Relaxed structures: bilayer MnGa2S4

The layers stand free in vacuum.

One layer alone (2 Ga, 1 Mn and 4 S atoms), relaxed in r2SCAN+rVV10:
7
Lattice="3.6732 0 0 -1.8366 3.1811 0 0 0 37.8" pbc="T T F"
S 0 0 20.396
Ga 0 2.121 21.373
S 0 2.121 23.582
Ga 0 0 25.014
S 1.837 1.06 26.201
Mn 1.837 1.06 28.676
S 0 0 29.57
